Relaxed structures from a DFT study of interstitial O at the P core of the Lomer edge dislocation in GaP (F-43m)

They can include metastable forms and reference structures, such as a clean host or a free molecule. Learned potentials proposed many of the starting structures, and made any amorphous part.

The defect in the dipole's cell (Ga280OP280, charge +2), relaxed in r2SCAN:
561
Lattice="19.1433 -19.3605 -1.9294 19.1434 19.3605 1.9258 0 0 15.4207" pbc="T T T"
Ga 19.166 -17.298 -0.005
P 17.366 -15.86 -0.006
P 21.184 -15.919 -0.006
Ga 19.672 -11.755 0.005
Ga 23.5 -11.809 -0.003
Ga 15.906 -11.676 -0.008
Ga 12.148 -11.516 -0.006
P 25.495 -10.465 -0.002
P 21.606 -10.381 -0.001
P 10.209 -10.259 -0.003
P 14.075 -10.261 -0.005
P 17.817 -10.337 -0.006
Ga 8.28 -6.424 0.002
Ga 12.123 -6.421 -0.005
Ga 15.879 -6.309 -0.008
Ga 19.6 -6.228 -0.004
Ga 23.454 -6.212 -0.004
Ga 27.365 -6.149 0.005
Ga 31.313 -6.14 -0.001
P 10.203 -5.176 -0.001
P 6.453 -5.026 0.004
P 13.952 -5.023 -0.006
P 17.663 -4.843 -0.004
P 21.47 -4.831 -0.003
P 25.353 -4.776 -0.003
P 33.337 -4.779 -0.001
P 29.326 -4.692 0.015
Ga 8.981 -1.207 0
Ga 11.414 -1.208 -0.003
Ga 5.309 -0.794 -0.001
Ga 15.096 -0.796 -0.003
Ga 1.459 -0.714 -0.004
Ga 18.95 -0.718 -0.002
Ga 22.831 -0.674 -0.003
Ga 35.86 -0.666 -0.011
Ga 26.776 -0.581 -0.003
Ga 31.899 -0.579 -0.011
P 18.78 -18.644 1.923
Ga 21.398 -14.553 1.922
Ga 17.585 -14.507 1.922
P 23.409 -13.21 1.921
P 19.545 -13.135 1.921
P 15.835 -12.995 1.923
Ga 10.207 -8.972 1.926
Ga 14.072 -8.972 1.922
Ga 17.825 -8.999 1.921
Ga 21.612 -8.992 1.922
Ga 25.485 -9.035 1.926
P 8.271 -7.711 1.929
P 12.141 -7.708 1.924
P 15.945 -7.622 1.921
P 19.692 -7.595 1.923
P 23.538 -7.611 1.924
P 27.413 -7.579 1.93
Ga 10.194 -3.903 1.926
Ga 6.553 -3.718 1.932
Ga 13.845 -3.714 1.92
Ga 17.475 -3.489 1.923
Ga 21.292 -3.457 1.924
Ga 25.225 -3.378 1.924
Ga 33.474 -3.376 1.924
Ga 29.345 -3.234 1.924
P 8.447 -2.445 1.926
P 11.949 -2.448 1.926
P 4.901 -2.131 1.926
P 15.504 -2.131 1.926
P 19.289 -2.067 1.926
P 23.146 -2.035 1.925
P 35.55 -2.03 1.919
P 27.151 -1.931 1.924
P 31.548 -1.931 1.922
Ga 7.86 1.822 1.925
Ga 12.543 1.818 1.928
Ga 3.884 2.012 1.925
Ga 16.524 2.006 1.928
Ga 20.388 2.055 1.927
Ga 24.174 2.116 1.927
Ga 34.524 2.114 1.914
Ga 27.698 2.572 1.925
Ga 31 2.57 1.925
P 10.205 2.972 1.926
P 5.993 3.32 1.923
P 14.416 3.313 1.93
P 18.371 3.435 1.929
P 22.191 3.491 1.928
P 25.755 3.771 1.926
P 32.942 3.768 1.92
P 29.35 4.117 1.923
Ga 8.271 7.409 1.927
Ga 12.142 7.408 1.928
Ga 16.055 7.545 1.929
Ga 19.892 7.584 1.93
Ga 23.639 7.691 1.931
Ga 27.412 7.846 1.923
P 10.206 8.872 1.927
P 14.061 8.894 1.928
P 17.956 8.963 1.929
P 21.73 9.025 1.931
P 25.48 9.095 1.927
Ga 23.669 13.049 1.931
Ga 16.097 13.145 1.927
Ga 19.949 13.133 1.928
P 18.078 14.529 1.928
P 21.886 14.517 1.927
P 21.184 -15.919 3.849
Ga 19.672 -11.755 3.836
Ga 23.499 -11.811 3.846
P 25.493 -10.469 3.849
P 21.606 -10.382 3.843
P 14.075 -10.261 3.85
P 17.817 -10.338 3.849
Ga 15.879 -6.308 3.848
Ga 19.602 -6.227 3.849
P 13.953 -5.023 3.849
P 34.043 0.788 3.85
Ga 19.166 -17.299 3.851
P 17.366 -15.86 3.85
Ga 15.905 -11.676 3.853
Ga 12.149 -11.516 3.855
P 10.209 -10.259 3.855
Ga 8.28 -6.424 3.856
Ga 12.123 -6.421 3.851
Ga 23.457 -6.211 3.851
Ga 27.378 -6.135 3.852
Ga 31.319 -6.133 3.852
P 10.203 -5.176 3.854
P 6.453 -5.026 3.858
P 17.665 -4.843 3.851
P 21.473 -4.831 3.851
P 25.358 -4.773 3.852
P 33.341 -4.775 3.852
P 29.348 -4.664 3.852
Ga 8.981 -1.206 3.855
Ga 11.414 -1.207 3.852
Ga 5.307 -0.794 3.855
Ga 15.097 -0.796 3.852
Ga 1.456 -0.714 3.854
Ga 18.952 -0.718 3.853
Ga 22.835 -0.674 3.853
Ga 35.863 -0.671 3.851
Ga 26.783 -0.58 3.853
Ga 31.918 -0.579 3.851
P 7.417 0.5 3.851
P 12.99 0.494 3.856
P 3.509 0.666 3.852
P 16.899 0.661 3.856
P 20.773 0.711 3.854
P 24.657 0.784 3.854
P 28.228 1.292 3.852
P 30.469 1.29 3.852
Ga 10.206 4.445 3.854
Ga 6.155 4.707 3.851
Ga 14.253 4.702 3.856
Ga 18.155 4.801 3.856
Ga 21.971 4.849 3.855
Ga 25.657 5.09 3.854
Ga 33.044 5.087 3.85
Ga 29.35 5.361 3.852
P 8.249 5.959 3.853
P 12.163 5.958 3.855
P 16.144 6.145 3.857
P 20.011 6.216 3.857
P 23.719 6.365 3.855
P 27.418 6.57 3.853
P 31.283 6.568 3.85
Ga 10.205 10.317 3.855
Ga 14.068 10.327 3.856
Ga 17.948 10.354 3.856
Ga 21.72 10.364 3.858
Ga 25.48 10.386 3.856
P 16.02 11.741 3.855
P 23.606 11.734 3.857
P 12.137 11.786 3.856
P 19.856 11.767 3.856
Ga 18.26 15.907 3.853
Ga 22.073 15.874 3.854
P 20.262 17.297 3.851
Ga 17.624 -14.459 5.744
P 18.784 -18.641 5.782
Ga 21.411 -14.546 5.771
P 23.418 -13.205 5.774
P 19.573 -13.108 5.762
P 15.829 -13.002 5.78
Ga 10.206 -8.97 5.782
Ga 14.073 -8.972 5.778
Ga 17.829 -8.998 5.775
Ga 21.609 -8.998 5.774
Ga 25.484 -9.037 5.774
P 8.27 -7.711 5.784
P 12.142 -7.708 5.779
P 15.946 -7.623 5.775
P 19.694 -7.594 5.777
P 23.536 -7.615 5.776
P 27.412 -7.581 5.772
Ga 10.194 -3.903 5.781
Ga 6.553 -3.718 5.787
Ga 13.845 -3.714 5.775
Ga 17.476 -3.489 5.778
Ga 21.292 -3.458 5.779
Ga 25.225 -3.378 5.78
Ga 33.474 -3.376 5.78
Ga 29.345 -3.234 5.779
P 8.447 -2.445 5.78
P 11.949 -2.448 5.781
P 4.901 -2.131 5.782
P 15.504 -2.131 5.781
P 19.289 -2.067 5.781
P 23.146 -2.035 5.781
P 35.55 -2.03 5.782
P 27.151 -1.931 5.781
P 31.548 -1.931 5.781
Ga 7.86 1.822 5.78
Ga 12.543 1.818 5.782
Ga 3.884 2.011 5.78
Ga 16.524 2.006 5.783
Ga 20.388 2.055 5.782
Ga 24.174 2.116 5.781
Ga 34.524 2.114 5.785
Ga 27.699 2.572 5.78
Ga 31 2.57 5.78
P 10.206 2.972 5.781
P 5.993 3.32 5.778
P 14.417 3.313 5.785
P 18.371 3.435 5.784
P 22.191 3.491 5.783
P 25.755 3.771 5.781
P 32.942 3.768 5.78
P 29.35 4.117 5.781
Ga 8.271 7.408 5.779
Ga 12.143 7.407 5.782
Ga 16.056 7.544 5.784
Ga 19.893 7.584 5.784
Ga 23.64 7.691 5.78
Ga 27.412 7.846 5.784
P 10.207 8.871 5.781
P 14.062 8.893 5.782
P 17.956 8.963 5.784
P 21.731 9.025 5.783
P 25.481 9.095 5.784
Ga 23.669 13.049 5.785
Ga 16.099 13.147 5.782
Ga 19.948 13.135 5.783
P 18.078 14.533 5.781
P 21.886 14.517 5.782
Ga 19.206 -17.283 7.694
P 21.213 -15.908 7.701
P 17.458 -15.781 7.674
Ga 19.673 -11.755 7.699
Ga 23.503 -11.809 7.703
Ga 15.912 -11.675 7.704
Ga 12.149 -11.515 7.71
P 25.496 -10.464 7.704
P 21.607 -10.383 7.702
P 10.208 -10.259 7.709
P 14.078 -10.263 7.705
P 17.82 -10.336 7.703
Ga 8.279 -6.423 7.711
Ga 12.123 -6.421 7.706
Ga 15.879 -6.309 7.702
Ga 19.601 -6.229 7.705
Ga 23.453 -6.214 7.705
Ga 27.365 -6.151 7.697
Ga 31.313 -6.14 7.705
P 10.203 -5.176 7.708
P 6.452 -5.026 7.713
P 13.953 -5.024 7.704
P 17.664 -4.843 7.706
P 21.471 -4.832 7.706
P 25.352 -4.777 7.706
P 33.336 -4.779 7.705
P 29.325 -4.693 7.688
Ga 8.981 -1.207 7.71
Ga 11.414 -1.208 7.707
Ga 5.31 -0.794 7.71
Ga 15.096 -0.796 7.707
Ga 1.459 -0.714 7.711
Ga 18.95 -0.718 7.708
Ga 22.831 -0.674 7.709
Ga 35.86 -0.666 7.712
Ga 26.776 -0.581 7.708
Ga 31.898 -0.579 7.714
P 7.419 0.501 7.707
P 12.989 0.494 7.712
P 3.513 0.667 7.708
P 16.898 0.662 7.711
P 20.771 0.712 7.71
P 24.653 0.785 7.71
P 34.05 0.802 7.73
P 28.221 1.292 7.71
P 30.462 1.291 7.707
Ga 10.208 4.445 7.708
Ga 6.162 4.709 7.704
Ga 14.253 4.702 7.711
Ga 18.154 4.802 7.711
Ga 21.969 4.85 7.71
Ga 25.648 5.1 7.701
Ga 33.036 5.067 7.723
Ga 29.356 5.352 7.717
P 8.253 5.961 7.707
P 12.164 5.959 7.709
P 16.144 6.146 7.712
P 20.01 6.217 7.712
P 23.713 6.372 7.707
P 27.422 6.564 7.712
P 31.287 6.564 7.71
Ga 10.205 10.317 7.707
Ga 14.068 10.326 7.709
Ga 17.948 10.354 7.711
Ga 21.721 10.362 7.712
Ga 25.479 10.387 7.711
P 16.02 11.741 7.709
P 23.605 11.735 7.712
P 12.137 11.786 7.706
P 19.856 11.765 7.71
Ga 18.26 15.907 7.709
Ga 22.073 15.873 7.71
P 20.262 17.297 7.708
P 18.851 -18.618 9.634
Ga 17.623 -14.462 9.632
Ga 21.415 -14.545 9.632
P 23.422 -13.203 9.632
P 19.574 -13.111 9.632
P 15.836 -12.997 9.633
Ga 10.206 -8.97 9.636
Ga 14.074 -8.972 9.632
Ga 17.829 -8.998 9.631
Ga 21.609 -8.998 9.632
Ga 25.485 -9.035 9.633
P 8.269 -7.71 9.639
P 12.142 -7.709 9.634
P 15.947 -7.623 9.631
P 19.694 -7.595 9.633
P 23.535 -7.615 9.633
P 27.412 -7.577 9.632
Ga 10.193 -3.903 9.636
Ga 6.553 -3.718 9.642
Ga 13.845 -3.715 9.63
Ga 17.474 -3.489 9.633
Ga 21.287 -3.459 9.634
Ga 25.215 -3.38 9.634
Ga 33.453 -3.391 9.64
Ga 29.301 -3.28 9.608
P 8.447 -2.445 9.636
P 11.949 -2.449 9.636
P 4.902 -2.13 9.638
P 15.503 -2.131 9.636
P 19.286 -2.067 9.636
P 23.138 -2.035 9.636
P 31.458 -2.018 9.58
P 35.538 -2.036 9.637
P 27.136 -1.935 9.635
Ga 7.871 1.823 9.634
Ga 12.543 1.818 9.638
Ga 3.905 2.015 9.632
Ga 16.522 2.007 9.638
Ga 20.383 2.056 9.637
Ga 24.167 2.118 9.636
Ga 34.671 2.225 9.581
Ga 27.676 2.599 9.618
P 10.209 2.973 9.636
P 6.007 3.323 9.632
P 14.416 3.314 9.64
P 18.368 3.436 9.639
P 22.185 3.492 9.638
P 25.736 3.788 9.628
P 29.37 4.099 9.641
Ga 8.272 7.409 9.634
Ga 12.143 7.408 9.637
Ga 16.055 7.545 9.639
Ga 19.892 7.584 9.639
Ga 23.64 7.69 9.638
Ga 27.411 7.847 9.637
P 10.207 8.873 9.635
P 14.061 8.894 9.637
P 17.956 8.963 9.639
P 21.731 9.025 9.639
P 25.479 9.096 9.638
Ga 23.668 13.049 9.641
Ga 16.097 13.145 9.637
Ga 19.949 13.132 9.638
P 18.078 14.529 9.634
P 21.886 14.517 9.637
Ga 30.996 2.51 9.669
P 32.942 3.731 9.65
O 32.983 0.401 11.543
Ga 19.205 -17.283 11.573
P 21.212 -15.908 11.563
P 17.456 -15.783 11.59
Ga 19.673 -11.755 11.564
Ga 23.503 -11.809 11.561
Ga 15.912 -11.675 11.561
Ga 12.149 -11.515 11.56
P 25.496 -10.464 11.562
P 21.607 -10.382 11.561
P 10.208 -10.259 11.563
P 14.078 -10.263 11.56
P 17.82 -10.336 11.56
Ga 8.279 -6.423 11.567
Ga 12.123 -6.421 11.561
Ga 15.879 -6.309 11.558
Ga 19.6 -6.228 11.561
Ga 23.452 -6.214 11.562
Ga 27.367 -6.145 11.562
Ga 31.303 -6.142 11.562
P 10.202 -5.176 11.564
P 6.451 -5.025 11.569
P 13.953 -5.023 11.559
P 17.663 -4.843 11.561
P 21.47 -4.831 11.562
P 25.35 -4.777 11.562
P 33.328 -4.787 11.562
P 29.327 -4.68 11.562
Ga 8.986 -1.209 11.565
Ga 11.417 -1.211 11.562
Ga 5.328 -0.795 11.565
Ga 15.094 -0.796 11.563
Ga 31.537 -0.782 11.56
Ga 1.504 -0.708 11.564
Ga 18.943 -0.719 11.564
Ga 22.815 -0.673 11.563
Ga 35.999 -0.705 11.561
Ga 26.747 -0.58 11.563
P 7.43 0.502 11.562
P 12.989 0.494 11.567
P 3.542 0.672 11.562
P 16.895 0.662 11.566
P 20.761 0.713 11.565
P 24.63 0.784 11.564
P 34.458 0.98 11.557
P 30.316 1.228 11.564
P 28.116 1.332 11.562
Ga 10.209 4.446 11.564
Ga 6.165 4.71 11.562
Ga 14.253 4.703 11.567
Ga 18.153 4.802 11.567
Ga 21.968 4.85 11.566
Ga 25.651 5.097 11.564
Ga 33.047 5.075 11.561
Ga 29.353 5.354 11.562
P 8.254 5.962 11.563
P 12.164 5.96 11.565
P 16.144 6.146 11.567
P 20.009 6.217 11.567
P 23.714 6.37 11.566
P 27.421 6.566 11.563
P 31.288 6.562 11.561
Ga 10.202 10.317 11.563
Ga 14.066 10.326 11.565
Ga 17.947 10.353 11.566
Ga 21.72 10.362 11.568
Ga 25.478 10.387 11.566
P 16.018 11.74 11.565
P 23.605 11.735 11.568
P 12.133 11.785 11.563
P 19.856 11.765 11.566
Ga 18.252 15.902 11.562
Ga 22.071 15.874 11.565
P 20.26 17.3 11.566
P 18.784 -18.64 13.485
Ga 17.623 -14.461 13.52
Ga 21.411 -14.546 13.493
P 23.419 -13.204 13.489
P 19.572 -13.109 13.501
P 15.829 -13.001 13.486
Ga 10.206 -8.97 13.491
Ga 14.073 -8.972 13.487
Ga 17.829 -8.998 13.487
Ga 21.608 -8.998 13.49
Ga 25.485 -9.035 13.49
P 8.269 -7.71 13.494
P 12.142 -7.708 13.489
P 15.946 -7.623 13.486
P 19.694 -7.594 13.489
P 23.535 -7.615 13.49
P 27.411 -7.577 13.492
Ga 10.194 -3.903 13.492
Ga 6.553 -3.718 13.498
Ga 13.845 -3.715 13.486
Ga 17.473 -3.489 13.489
Ga 21.287 -3.459 13.49
Ga 25.216 -3.379 13.49
Ga 33.454 -3.39 13.484
Ga 29.302 -3.279 13.515
P 8.447 -2.445 13.491
P 11.949 -2.449 13.493
P 4.902 -2.131 13.491
P 15.503 -2.131 13.491
P 19.286 -2.067 13.491
P 23.138 -2.035 13.49
P 31.461 -2.016 13.542
P 35.538 -2.035 13.485
P 27.137 -1.935 13.49
Ga 7.87 1.824 13.491
Ga 12.543 1.818 13.493
Ga 3.904 2.015 13.493
Ga 16.522 2.007 13.493
Ga 20.382 2.056 13.493
Ga 24.167 2.118 13.493
Ga 34.667 2.223 13.536
Ga 30.995 2.512 13.458
Ga 27.675 2.598 13.507
P 10.209 2.974 13.492
P 6.006 3.324 13.49
P 14.415 3.314 13.495
P 18.367 3.436 13.495
P 22.185 3.492 13.494
P 32.941 3.731 13.472
P 25.735 3.788 13.5
P 29.368 4.099 13.483
Ga 8.272 7.409 13.492
Ga 12.142 7.408 13.493
Ga 16.055 7.545 13.495
Ga 19.892 7.584 13.495
Ga 23.64 7.69 13.494
Ga 27.411 7.847 13.49
P 10.206 8.873 13.492
P 14.06 8.894 13.493
P 17.956 8.963 13.495
P 21.731 9.024 13.495
P 25.479 9.096 13.493
Ga 23.668 13.05 13.496
Ga 16.097 13.142 13.492
Ga 19.947 13.133 13.493
P 18.075 14.529 13.492
P 21.885 14.517 13.492
P 7.419 0.501 15.416
P 12.989 0.494 15.422
P 3.513 0.667 15.416
P 16.898 0.662 15.421
P 20.771 0.712 15.42
P 24.653 0.785 15.419
P 34.049 0.801 15.39
P 28.221 1.292 15.416
P 30.461 1.291 15.419
Ga 10.208 4.446 15.42
Ga 6.162 4.71 15.419
Ga 14.253 4.703 15.422
Ga 18.153 4.802 15.422
Ga 21.969 4.85 15.422
Ga 25.648 5.1 15.427
Ga 33.036 5.068 15.398
Ga 29.356 5.353 15.408
P 8.253 5.962 15.42
P 12.164 5.96 15.421
P 16.144 6.146 15.423
P 20.01 6.217 15.423
P 23.712 6.372 15.425
P 27.422 6.564 15.416
P 31.286 6.564 15.412
Ga 10.202 10.317 15.421
Ga 14.066 10.326 15.421
Ga 17.947 10.353 15.422
Ga 21.72 10.362 15.423
Ga 25.478 10.387 15.421
P 16.018 11.74 15.421
P 23.605 11.735 15.423
P 12.133 11.785 15.421
P 19.856 11.765 15.421
Ga 18.253 15.902 15.421
Ga 22.071 15.874 15.42
P 20.26 17.3 15.413
